Relaxed structures from a DFT study of interstitial C at the (103)[010] symmetric tilt grain boundary in C11b WSi2

They can include metastable forms and reference structures, such as a clean host or a free molecule. Learned potentials proposed many of the starting structures, and made any amorphous part.

A periodic cell (CSi140W70), relaxed in r2SCAN with the first 15 atoms held:
211
Lattice="8.029 -6.1993 0 8.029 6.1993 0 0 0 28.3494" pbc="T T T"
Si 8.029 -5.702 0
W 6.423 -3.681 0
W 9.635 -3.681 0
Si 4.817 -1.635 0
Si 8.029 -1.635 0
Si 11.241 -1.635 0
Si 3.212 0.497 0
Si 6.423 0.497 0
Si 9.635 0.497 0
Si 12.846 0.497 0
W 4.817 2.518 0
W 8.029 2.518 0
W 11.241 2.518 0
Si 6.423 4.564 0
Si 9.635 4.564 0
Si 8.029 -4.107 2.022
Si 3.212 -2.024 2.019
Si 6.423 -2.024 2.019
Si 9.635 -2.024 2.019
Si 12.847 -2.024 2.019
W 1.605 0.031 2.035
W 4.817 0.031 2.036
W 8.028 0.031 2.035
W 11.24 0.031 2.036
W 14.452 0.031 2.035
Si 3.212 2.093 2.022
Si 6.423 2.093 2.023
Si 9.635 2.093 2.023
Si 12.847 2.093 2.022
Si 8.029 4.175 2.019
Si 6.424 -4.511 4.05
Si 9.635 -4.511 4.05
W 4.817 -2.452 4.04
W 8.029 -2.452 4.038
W 11.241 -2.452 4.04
Si 3.211 -0.396 4.037
Si 6.423 -0.396 4.036
Si 9.635 -0.396 4.035
Si 12.848 -0.396 4.036
Si 4.817 1.688 4.05
Si 11.242 1.688 4.05
W 6.424 3.747 4.04
W 9.635 3.747 4.04
Si 8.029 5.803 4.037
Si 8.029 1.688 4.05
Si 6.423 -2.884 6.045
Si 9.635 -2.884 6.045
Si 4.817 3.315 6.048
Si 8.029 3.315 6.048
Si 11.241 3.315 6.048
W 8.029 -4.945 6.059
Si 1.605 -0.805 6.067
Si 4.814 -0.805 6.062
Si 8.029 -0.805 6.063
Si 11.244 -0.805 6.062
Si 14.453 -0.805 6.066
W 3.21 1.254 6.059
W 6.421 1.254 6.058
W 9.637 1.255 6.058
W 12.848 1.254 6.059
Si 4.819 -3.299 8.087
Si 8.029 -3.298 8.083
Si 11.239 -3.299 8.087
W 3.21 -1.239 8.076
W 6.414 -1.236 8.062
W 9.644 -1.236 8.062
W 12.848 -1.239 8.076
Si 1.603 0.823 8.069
Si 4.813 0.823 8.063
Si 8.029 0.821 8.058
Si 11.244 0.823 8.063
Si 14.454 0.823 8.069
Si 6.422 2.902 8.085
Si 9.636 2.902 8.085
W 8.029 4.964 8.073
Si 8.029 -5.787 10.099
W 6.425 -3.725 10.103
W 9.633 -3.725 10.104
Si 4.811 -1.67 10.081
Si 8.029 -1.661 10.057
Si 11.246 -1.67 10.081
Si 3.198 0.415 10.094
Si 6.413 0.404 10.076
Si 9.644 0.404 10.076
Si 12.86 0.415 10.093
W 4.812 2.467 10.104
W 8.029 2.47 10.086
W 11.246 2.467 10.104
Si 6.425 4.525 10.088
Si 9.632 4.525 10.088
W 8.029 0.014 11.984
Si 8.029 -4.169 12.143
Si 3.208 -2.075 12.13
Si 6.412 -2.079 12.106
Si 9.646 -2.079 12.106
Si 12.849 -2.075 12.13
W 1.606 -0.013 12.102
W 4.824 -0.017 12.107
W 11.234 -0.017 12.107
W 14.451 -0.013 12.101
Si 3.21 2.033 12.133
Si 6.428 2.04 12.11
Si 9.629 2.04 12.11
Si 12.848 2.033 12.133
Si 8.029 4.14 12.124
Si 6.44 -4.564 14.175
Si 9.618 -4.564 14.175
W 4.813 -2.517 14.175
W 8.029 -2.475 14.175
W 11.245 -2.516 14.175
Si 3.194 -0.463 14.175
Si 6.18 -0.476 14.175
Si 9.878 -0.475 14.175
Si 12.863 -0.463 14.175
C 8.029 -0.148 14.175
Si 4.814 1.64 14.175
Si 11.243 1.64 14.175
Si 8.029 1.778 14.176
W 6.421 3.692 14.175
W 9.637 3.692 14.175
Si 8.028 5.745 14.175
Si 8.029 -4.169 16.206
Si 3.208 -2.075 16.22
Si 6.412 -2.079 16.244
Si 9.645 -2.079 16.244
Si 12.849 -2.075 16.22
W 1.607 -0.013 16.248
W 4.824 -0.017 16.243
W 11.234 -0.017 16.243
W 14.452 -0.013 16.248
Si 3.21 2.033 16.217
Si 6.428 2.04 16.24
Si 9.629 2.04 16.24
Si 12.848 2.033 16.217
Si 8.029 4.14 16.226
W 8.029 0.015 16.366
W 6.425 -3.725 18.246
W 9.633 -3.725 18.246
W 4.811 2.467 18.245
W 11.246 2.467 18.246
Si 8.029 -5.787 18.251
Si 4.811 -1.67 18.268
Si 8.029 -1.661 18.293
Si 11.246 -1.67 18.268
Si 3.197 0.415 18.256
Si 6.413 0.405 18.273
Si 9.644 0.404 18.273
Si 12.86 0.415 18.256
W 8.029 2.471 18.264
Si 6.425 4.525 18.261
Si 9.632 4.525 18.261
Si 4.819 -3.299 20.263
Si 8.029 -3.297 20.266
Si 11.239 -3.299 20.263
W 3.21 -1.239 20.273
W 6.414 -1.236 20.288
W 9.644 -1.236 20.288
W 12.848 -1.239 20.273
Si 1.603 0.823 20.281
Si 4.813 0.823 20.287
Si 8.029 0.821 20.291
Si 11.244 0.823 20.287
Si 14.454 0.823 20.281
Si 6.422 2.903 20.264
Si 9.635 2.903 20.264
W 8.029 4.964 20.276
W 8.029 -4.944 22.291
Si 6.423 -2.884 22.305
Si 9.635 -2.884 22.305
Si 1.605 -0.805 22.283
Si 4.813 -0.804 22.288
Si 8.029 -0.804 22.287
Si 11.244 -0.804 22.288
Si 14.453 -0.805 22.283
W 3.21 1.254 22.291
W 6.42 1.255 22.292
W 9.637 1.255 22.292
W 12.848 1.254 22.291
Si 4.816 3.315 22.302
Si 8.029 3.316 22.301
Si 11.241 3.315 22.302
Si 6.424 -4.511 24.3
Si 9.634 -4.511 24.3
W 4.817 -2.452 24.31
W 8.029 -2.451 24.311
W 11.241 -2.452 24.31
Si 3.21 -0.396 24.313
Si 6.423 -0.395 24.314
Si 9.635 -0.395 24.314
Si 12.848 -0.395 24.313
Si 4.817 1.689 24.3
Si 8.029 1.689 24.299
Si 11.241 1.689 24.3
W 6.423 3.748 24.309
W 9.634 3.748 24.309
Si 8.029 5.804 24.312
Si 8.029 -4.106 26.327
Si 3.211 -2.024 26.331
Si 6.423 -2.024 26.331
Si 9.635 -2.024 26.331
Si 12.847 -2.024 26.331
W 1.605 0.032 26.314
W 4.816 0.032 26.314
W 8.028 0.032 26.314
W 11.24 0.032 26.314
W 14.451 0.032 26.314
Si 3.212 2.093 26.327
Si 6.423 2.093 26.327
Si 9.635 2.093 26.327
Si 12.847 2.093 26.327
Si 8.029 4.175 26.33

A periodic cell (CSi140W70), relaxed in r2SCAN with the first 15 atoms held:
211
Lattice="8.029 -6.1993 0 8.029 6.1993 0 0 0 28.3494" pbc="T T T"
Si 8.029 -5.702 0
W 6.423 -3.681 0
W 9.635 -3.681 0
Si 4.817 -1.635 0
Si 8.029 -1.635 0
Si 11.241 -1.635 0
Si 3.212 0.497 0
Si 6.423 0.497 0
Si 9.635 0.497 0
Si 12.846 0.497 0
W 4.817 2.518 0
W 8.029 2.518 0
W 11.241 2.518 0
Si 6.423 4.564 0
Si 9.635 4.564 0
Si 8.029 -4.104 2.024
Si 3.212 -2.022 2.021
Si 6.423 -2.021 2.021
Si 9.635 -2.022 2.021
Si 12.847 -2.021 2.021
W 1.606 0.034 2.038
W 4.817 0.034 2.038
W 8.029 0.034 2.037
W 11.241 0.034 2.038
W 14.452 0.034 2.038
Si 3.212 2.095 2.024
Si 6.423 2.095 2.024
Si 9.635 2.095 2.025
Si 12.847 2.095 2.025
Si 8.03 4.178 2.021
W 4.817 -2.448 4.044
W 8.029 -2.447 4.043
W 11.241 -2.447 4.043
Si 3.211 -0.392 4.04
Si 6.423 -0.392 4.04
Si 9.635 -0.391 4.04
Si 12.847 -0.392 4.04
W 6.424 3.752 4.044
W 9.635 3.752 4.044
Si 8.03 5.808 4.04
Si 6.424 -4.507 4.054
Si 9.635 -4.507 4.054
Si 4.818 1.692 4.054
Si 8.029 1.692 4.054
Si 11.241 1.692 4.054
Si 9.635 -2.878 6.05
W 8.029 -4.939 6.063
Si 6.423 -2.878 6.051
Si 1.606 -0.799 6.073
Si 4.816 -0.799 6.071
Si 8.028 -0.798 6.07
Si 11.242 -0.798 6.07
Si 14.454 -0.799 6.071
W 3.212 1.26 6.063
W 6.422 1.261 6.064
W 9.635 1.261 6.064
W 12.848 1.261 6.064
Si 4.818 3.321 6.051
Si 8.029 3.321 6.054
Si 11.241 3.322 6.054
Si 4.819 -3.289 8.094
Si 8.03 -3.291 8.089
Si 11.24 -3.291 8.089
W 3.213 -1.229 8.082
W 6.421 -1.229 8.077
W 9.635 -1.229 8.073
W 12.849 -1.229 8.077
Si 1.606 0.827 8.073
Si 4.815 0.831 8.073
Si 8.028 0.831 8.071
Si 11.242 0.831 8.071
Si 14.455 0.831 8.073
Si 6.422 2.91 8.094
Si 9.635 2.911 8.094
W 8.028 4.971 8.082
Si 8.028 -5.779 10.11
W 6.425 -3.719 10.106
W 9.635 -3.721 10.094
Si 4.818 -1.66 10.098
Si 8.022 -1.662 10.078
Si 11.248 -1.662 10.078
Si 3.213 0.421 10.111
Si 6.414 0.422 10.1
Si 9.635 0.419 10.092
Si 12.856 0.422 10.1
W 4.816 2.48 10.106
W 8.028 2.481 10.103
W 11.242 2.481 10.103
Si 6.422 4.539 10.098
Si 9.635 4.542 10.097
Si 8.026 -4.157 12.138
Si 3.216 -2.054 12.135
Si 6.426 -2.057 12.139
Si 9.635 -2.109 12.072
Si 12.844 -2.058 12.139
W 1.607 0.009 12.112
W 4.825 -0.004 12.116
W 8.027 -0.002 12.078
W 11.244 -0.002 12.078
W 14.446 -0.004 12.116
Si 3.215 2.042 12.138
Si 6.412 2.059 12.123
Si 9.635 2.063 12.108
Si 12.857 2.059 12.123
Si 8.026 4.145 12.135
Si 9.635 -0.561 13.955
Si 8.089 1.645 14.114
Si 11.181 1.645 14.114
Si 6.405 -4.557 14.173
Si 9.635 -4.56 14.177
W 4.826 -2.487 14.176
W 8.039 -2.5 14.166
W 11.231 -2.5 14.166
Si 6.452 -0.46 14.186
Si 12.818 -0.46 14.186
Si 3.224 -0.444 14.168
Si 4.836 1.642 14.173
W 6.415 3.712 14.176
W 9.635 3.781 14.153
Si 8.016 5.754 14.168
C 9.634 0.786 15.165
Si 8.018 -4.169 16.209
Si 6.43 -2.087 16.216
Si 9.634 -2.128 16.203
Si 12.839 -2.087 16.216
Si 3.239 -2.044 16.188
W 1.606 -0.002 16.247
W 4.832 -0.007 16.232
W 14.437 -0.007 16.231
Si 3.222 2.03 16.209
Si 6.441 2.027 16.192
Si 12.828 2.027 16.192
Si 8.002 4.155 16.188
W 8.004 -0.079 16.308
W 11.265 -0.079 16.308
Si 9.635 2.26 16.298
Si 8.024 -5.792 18.237
W 6.413 -3.749 18.244
W 9.635 -3.736 18.243
Si 3.216 0.407 18.237
W 4.827 2.451 18.244
W 8.034 2.465 18.233
W 11.236 2.465 18.233
Si 4.82 -1.681 18.25
Si 8.016 -1.695 18.273
Si 11.254 -1.695 18.273
Si 6.422 0.405 18.257
Si 9.635 0.397 18.28
Si 12.847 0.405 18.257
Si 6.42 4.518 18.25
Si 9.634 4.541 18.254
Si 4.824 -3.301 20.259
Si 8.025 -3.311 20.256
Si 11.245 -3.311 20.256
W 3.213 -1.248 20.263
W 6.418 -1.245 20.28
W 9.635 -1.246 20.272
W 12.852 -1.245 20.279
Si 1.606 0.815 20.271
Si 4.817 0.813 20.275
Si 8.025 0.815 20.281
Si 11.245 0.815 20.281
Si 14.452 0.813 20.275
Si 6.416 2.898 20.259
Si 9.635 2.895 20.254
W 8.028 4.952 20.262
W 8.03 -4.953 22.285
Si 6.423 -2.891 22.298
Si 9.635 -2.893 22.296
Si 1.606 -0.811 22.274
Si 4.816 -0.811 22.28
Si 8.028 -0.811 22.281
Si 11.241 -0.812 22.281
Si 14.454 -0.811 22.28
W 3.211 1.246 22.285
W 6.424 1.248 22.286
W 9.635 1.248 22.282
W 12.845 1.248 22.286
Si 4.818 3.308 22.298
Si 8.029 3.309 22.296
Si 11.24 3.309 22.296
Si 6.424 -4.516 24.295
Si 9.635 -4.516 24.295
W 4.816 -2.456 24.306
W 8.029 -2.457 24.306
W 11.241 -2.457 24.306
Si 3.211 -0.401 24.308
Si 6.423 -0.401 24.31
Si 9.635 -0.401 24.31
Si 12.847 -0.401 24.309
Si 4.817 1.683 24.295
Si 8.029 1.684 24.295
Si 11.241 1.684 24.295
W 6.424 3.743 24.306
W 9.635 3.743 24.303
Si 8.03 5.799 24.309
Si 8.029 -4.109 26.325
Si 3.212 -2.027 26.328
Si 6.423 -2.027 26.328
Si 9.635 -2.027 26.328
Si 12.847 -2.027 26.328
W 1.605 0.029 26.312
W 4.817 0.029 26.312
W 8.029 0.029 26.311
W 11.24 0.029 26.312
W 14.451 0.029 26.312
Si 3.212 2.09 26.325
Si 6.423 2.09 26.325
Si 9.635 2.09 26.325
Si 12.846 2.09 26.325
Si 8.029 4.173 26.328

A periodic cell (CSi140W70), relaxed in r2SCAN with the first 15 atoms held:
211
Lattice="8.029 -6.1993 0 8.029 6.1993 0 0 0 28.3494" pbc="T T T"
Si 8.029 -5.702 0
W 6.423 -3.681 0
W 9.635 -3.681 0
Si 4.817 -1.635 0
Si 8.029 -1.635 0
Si 11.241 -1.635 0
Si 3.212 0.497 0
Si 6.423 0.497 0
Si 9.635 0.497 0
Si 12.846 0.497 0
W 4.817 2.518 0
W 8.029 2.518 0
W 11.241 2.518 0
Si 6.423 4.564 0
Si 9.635 4.564 0
Si 8.028 -4.109 2.022
Si 3.213 -2.027 2.018
Si 6.425 -2.026 2.019
Si 9.635 -2.027 2.021
Si 12.844 -2.026 2.019
W 1.605 0.028 2.034
W 4.82 0.028 2.037
W 8.03 0.028 2.039
W 11.238 0.028 2.038
W 14.448 0.028 2.037
Si 3.212 2.09 2.022
Si 6.425 2.09 2.021
Si 9.635 2.09 2.021
Si 12.845 2.09 2.021
Si 8.027 4.172 2.017
Si 6.417 -4.514 4.046
Si 9.635 -4.514 4.044
W 4.821 -2.457 4.041
W 8.03 -2.456 4.047
W 11.24 -2.456 4.047
Si 3.215 -0.399 4.03
Si 6.429 -0.399 4.037
Si 9.635 -0.402 4.042
Si 12.84 -0.4 4.037
Si 4.824 1.685 4.046
W 6.42 3.742 4.041
W 9.635 3.741 4.035
Si 8.025 5.8 4.03
Si 8.032 1.682 4.051
Si 11.238 1.682 4.052
W 8.019 -4.947 6.048
Si 1.606 -0.817 6.043
W 3.222 1.253 6.047
Si 8.025 3.307 6.04
Si 11.245 3.307 6.04
Si 6.422 -2.89 6.054
Si 9.635 -2.891 6.053
Si 4.835 -0.813 6.054
Si 8.031 -0.815 6.081
Si 11.238 -0.815 6.081
Si 14.435 -0.813 6.054
W 6.43 1.246 6.065
W 9.635 1.237 6.076
W 12.84 1.246 6.066
Si 4.818 3.309 6.054
W 3.245 -1.24 8.027
Si 1.606 0.814 7.982
Si 4.836 0.82 8.045
Si 14.434 0.82 8.046
W 7.996 4.96 8.027
Si 4.816 -3.305 8.104
Si 8.02 -3.317 8.106
Si 11.249 -3.317 8.106
W 9.635 -1.268 8.112
W 6.43 -1.246 8.095
W 12.839 -1.245 8.095
Si 8.032 0.814 8.09
Si 11.238 0.814 8.09
Si 6.425 2.895 8.104
Si 9.635 2.897 8.064
Si 7.897 -5.827 10.034
Si 3.345 0.373 10.034
Si 9.635 4.54 9.971
W 6.431 -3.75 10.13
Si 4.823 -1.681 10.108
Si 8.035 -1.698 10.124
Si 11.234 -1.698 10.124
Si 6.439 0.406 10.122
Si 9.635 0.415 10.13
Si 12.831 0.407 10.122
W 4.81 2.45 10.13
W 8.042 2.502 10.131
W 11.227 2.502 10.131
Si 6.418 4.519 10.108
W 9.635 -3.781 10.156
C 1.606 0.138 10.655
W 4.815 -0.023 12.133
W 8.019 -0.006 12.124
W 11.251 -0.006 12.125
W 14.455 -0.023 12.133
Si 8.009 -4.153 12.235
Si 3.221 -2.078 12.207
Si 6.423 -2.073 12.162
Si 9.635 -2.062 12.168
Si 12.847 -2.074 12.162
Si 3.231 2.046 12.235
Si 6.428 2.038 12.159
Si 9.635 2.034 12.171
Si 12.842 2.038 12.159
Si 8.02 4.121 12.207
W 1.606 0.014 12.66
Si 6.398 -4.537 14.208
W 4.837 -2.512 14.203
W 8.014 -2.454 14.208
W 11.256 -2.454 14.208
Si 6.432 -0.452 14.202
Si 12.837 -0.452 14.202
Si 9.634 -0.435 14.204
Si 8.041 1.63 14.201
Si 11.229 1.63 14.202
Si 4.843 1.662 14.208
W 6.404 3.687 14.203
W 9.635 3.664 14.225
Si 9.635 -4.373 14.304
Si 3.377 -0.502 14.285
Si 7.864 5.697 14.284
Si 8.016 -4.138 16.246
Si 3.213 -2.085 16.242
Si 6.424 -2.059 16.243
Si 12.846 -2.059 16.243
Si 9.635 -2.039 16.245
W 1.606 0.007 16.23
Si 6.428 2.045 16.238
Si 9.635 2.035 16.238
Si 12.841 2.045 16.238
Si 3.224 2.062 16.246
Si 8.027 4.115 16.242
W 4.819 -0.004 16.255
W 8.026 -0.003 16.271
W 11.244 -0.003 16.271
W 14.452 -0.004 16.255
Si 8.034 -5.786 18.248
Si 3.206 0.413 18.248
W 6.42 -3.722 18.256
W 9.635 -3.725 18.253
Si 4.82 -1.661 18.274
Si 8.029 -1.662 18.275
Si 11.241 -1.662 18.275
Si 6.436 0.427 18.27
Si 9.635 0.42 18.263
Si 12.834 0.427 18.27
W 4.821 2.478 18.257
W 8.032 2.485 18.261
W 11.238 2.485 18.261
Si 6.421 4.538 18.274
Si 9.635 4.546 18.271
Si 4.817 -3.289 20.27
Si 8.03 -3.289 20.267
Si 11.24 -3.289 20.267
W 3.213 -1.227 20.276
W 6.423 -1.229 20.28
W 9.635 -1.23 20.282
W 12.847 -1.229 20.28
Si 1.606 0.832 20.284
Si 4.816 0.829 20.286
Si 8.031 0.831 20.29
Si 11.239 0.831 20.29
Si 14.454 0.829 20.286
Si 6.424 2.91 20.27
Si 9.635 2.911 20.27
W 8.029 4.972 20.276
W 8.029 -4.938 22.29
Si 6.423 -2.877 22.305
Si 9.635 -2.877 22.305
Si 1.606 -0.797 22.285
Si 4.818 -0.797 22.287
Si 8.029 -0.798 22.287
Si 11.241 -0.798 22.287
Si 14.452 -0.797 22.287
W 3.212 1.261 22.29
W 6.423 1.261 22.292
W 9.635 1.262 22.293
W 12.847 1.261 22.292
Si 4.818 3.322 22.305
Si 8.03 3.323 22.305
Si 11.24 3.323 22.305
Si 6.424 -4.506 24.301
Si 9.635 -4.506 24.3
W 4.818 -2.447 24.31
W 8.029 -2.447 24.31
W 11.241 -2.447 24.31
Si 3.212 -0.39 24.313
Si 6.424 -0.391 24.314
Si 9.635 -0.39 24.314
Si 12.847 -0.391 24.314
Si 4.817 1.694 24.301
Si 8.029 1.694 24.301
Si 11.242 1.694 24.301
W 6.424 3.753 24.31
W 9.635 3.753 24.31
Si 8.03 5.809 24.313
Si 8.03 -4.103 26.327
Si 3.212 -2.02 26.331
Si 6.424 -2.02 26.332
Si 9.635 -2.021 26.332
Si 12.847 -2.02 26.331
W 1.606 0.034 26.312
W 4.817 0.034 26.313
W 8.029 0.035 26.314
W 11.241 0.035 26.313
W 14.452 0.034 26.313
Si 3.212 2.096 26.327
Si 6.423 2.095 26.327
Si 9.635 2.096 26.327
Si 12.847 2.096 26.327
Si 8.03 4.179 26.331

A periodic cell (CSi140W70), relaxed in r2SCAN with the first 15 atoms held:
211
Lattice="8.029 -6.1993 0 8.029 6.1993 0 0 0 28.3494" pbc="T T T"
Si 8.029 -5.702 0
W 6.423 -3.681 0
W 9.635 -3.681 0
Si 4.817 -1.635 0
Si 8.029 -1.635 0
Si 11.241 -1.635 0
Si 3.212 0.497 0
Si 6.423 0.497 0
Si 9.635 0.497 0
Si 12.846 0.497 0
W 4.817 2.518 0
W 8.029 2.518 0
W 11.241 2.518 0
Si 6.423 4.564 0
Si 9.635 4.564 0
Si 8.029 -4.098 2.026
Si 3.211 -2.015 2.023
Si 6.423 -2.015 2.022
Si 9.635 -2.015 2.022
Si 12.846 -2.015 2.022
W 1.605 0.04 2.042
W 4.816 0.04 2.043
W 8.028 0.04 2.042
W 11.239 0.04 2.042
W 14.45 0.04 2.042
Si 3.211 2.101 2.027
Si 6.423 2.101 2.026
Si 9.634 2.101 2.026
Si 12.846 2.101 2.026
Si 8.028 4.184 2.023
W 4.817 -2.438 4.049
W 8.029 -2.437 4.049
W 11.24 -2.437 4.05
Si 3.211 -0.381 4.044
Si 6.423 -0.381 4.045
Si 9.635 -0.381 4.045
Si 12.846 -0.381 4.045
W 6.422 3.762 4.049
W 9.634 3.762 4.048
Si 8.028 5.818 4.045
Si 6.423 -4.497 4.058
Si 9.634 -4.497 4.058
Si 4.817 1.703 4.058
Si 8.029 1.703 4.058
Si 11.24 1.703 4.058
W 8.028 -4.924 6.071
Si 6.423 -2.864 6.057
Si 9.635 -2.863 6.058
Si 1.604 -0.784 6.076
Si 4.818 -0.784 6.076
Si 8.031 -0.784 6.077
Si 11.24 -0.783 6.079
Si 14.45 -0.784 6.077
W 3.211 1.276 6.072
W 6.423 1.275 6.071
W 9.635 1.274 6.072
W 12.846 1.274 6.072
Si 4.816 3.336 6.058
Si 8.028 3.336 6.057
Si 11.24 3.336 6.056
Si 4.816 -3.272 8.097
Si 8.03 -3.272 8.097
Si 11.24 -3.271 8.1
W 3.211 -1.212 8.084
W 6.427 -1.211 8.086
W 9.638 -1.21 8.097
W 12.843 -1.21 8.097
Si 1.605 0.848 8.078
Si 4.817 0.848 8.078
Si 8.03 0.847 8.081
Si 11.24 0.848 8.082
Si 14.45 0.847 8.081
Si 6.421 2.927 8.097
Si 9.635 2.927 8.097
W 8.025 4.988 8.086
Si 8.025 -5.757 10.109
W 6.426 -3.699 10.107
W 9.636 -3.694 10.111
Si 4.821 -1.638 10.09
Si 8.032 -1.642 10.099
Si 11.24 -1.639 10.116
Si 3.211 0.442 10.105
Si 6.426 0.443 10.109
Si 9.64 0.443 10.122
Si 12.84 0.443 10.122
W 4.815 2.505 10.111
W 8.026 2.5 10.107
W 11.24 2.495 10.112
Si 6.418 4.557 10.099
Si 9.63 4.561 10.09
Si 8.035 -4.129 12.129
Si 3.211 -2.023 12.119
Si 6.432 -2.032 12.124
W 1.604 0.019 12.097
W 4.818 0.019 12.097
W 8.038 0.017 12.12
W 14.442 0.017 12.12
Si 3.211 2.061 12.136
Si 6.415 2.07 12.129
Si 9.608 2.092 12.117
Si 12.871 2.092 12.117
Si 8.02 4.168 12.124
Si 9.636 -2.054 12.152
Si 12.844 -2.054 12.152
W 11.24 0.05 12.205
Si 6.411 -4.526 14.139
W 4.849 -2.412 14.143
Si 3.211 -0.404 14.137
Si 8.04 1.674 14.139
Si 11.241 1.858 14.13
W 9.604 3.788 14.143
Si 9.637 -4.543 14.164
W 8.022 -2.489 14.176
W 11.24 -2.512 14.173
Si 9.609 -0.494 14.174
Si 12.872 -0.494 14.175
Si 6.454 -0.424 14.161
Si 4.814 1.656 14.164
W 6.43 3.71 14.176
Si 7.998 5.775 14.161
C 11.241 1.666 16.067
Si 8.016 -4.166 16.196
Si 9.593 -2.15 16.223
Si 12.889 -2.15 16.223
Si 6.441 -2.022 16.2
Si 3.212 -1.938 16.15
W 1.571 0.015 16.223
W 4.853 0.015 16.223
W 8.054 -0.008 16.219
W 14.428 -0.008 16.219
Si 3.211 2.034 16.216
Si 6.436 2.033 16.195
Si 9.467 2.148 16.155
Si 13.014 2.149 16.155
Si 8.011 4.177 16.2
W 11.241 -0.305 16.298
Si 8.016 -5.808 18.24
W 9.61 -3.778 18.246
W 6.405 -3.746 18.218
Si 4.822 -1.685 18.227
Si 9.621 0.346 18.246
Si 12.861 0.346 18.245
Si 3.212 0.399 18.23
Si 6.436 0.391 18.24
W 4.843 2.422 18.246
W 11.241 2.423 18.214
W 8.047 2.454 18.217
Si 9.63 4.514 18.227
Si 11.241 -1.753 18.293
Si 8.026 -1.699 18.252
Si 6.426 4.501 18.252
Si 4.811 -3.331 20.232
W 3.212 -1.277 20.235
Si 9.642 2.868 20.232
Si 8.03 -3.32 20.255
Si 11.241 -3.339 20.255
W 6.426 -1.263 20.255
W 9.633 -1.264 20.269
W 12.849 -1.263 20.269
Si 1.601 0.789 20.265
Si 4.823 0.789 20.265
Si 8.032 0.797 20.27
Si 11.241 0.797 20.264
Si 14.45 0.797 20.27
Si 6.423 2.879 20.255
W 8.027 4.936 20.255
W 8.027 -4.968 22.276
Si 6.42 -2.907 22.289
Si 9.635 -2.907 22.293
Si 1.607 -0.828 22.265
Si 4.817 -0.828 22.265
Si 8.027 -0.825 22.274
Si 11.241 -0.827 22.275
Si 14.456 -0.825 22.274
W 3.212 1.225 22.274
W 6.426 1.232 22.276
W 9.634 1.234 22.277
W 12.848 1.234 22.277
Si 4.818 3.293 22.293
Si 8.033 3.293 22.289
Si 11.241 3.293 22.287
Si 6.423 -4.526 24.29
Si 9.636 -4.528 24.29
W 4.817 -2.467 24.297
W 8.029 -2.468 24.299
W 11.241 -2.469 24.301
Si 3.212 -0.412 24.303
Si 6.423 -0.411 24.304
Si 9.636 -0.41 24.305
Si 12.846 -0.41 24.305
Si 4.818 1.672 24.29
Si 8.03 1.673 24.29
Si 11.241 1.673 24.29
W 6.425 3.732 24.299
W 9.636 3.733 24.297
Si 8.03 5.788 24.304
Si 8.03 -4.115 26.322
Si 3.212 -2.032 26.324
Si 6.424 -2.032 26.325
Si 9.635 -2.033 26.325
Si 12.848 -2.033 26.325
W 1.606 0.022 26.307
W 4.818 0.022 26.308
W 8.03 0.023 26.308
W 11.241 0.022 26.309
W 14.452 0.023 26.308
Si 3.212 2.084 26.322
Si 6.424 2.084 26.322
Si 9.636 2.084 26.322
Si 12.847 2.084 26.322
Si 8.03 4.167 26.325
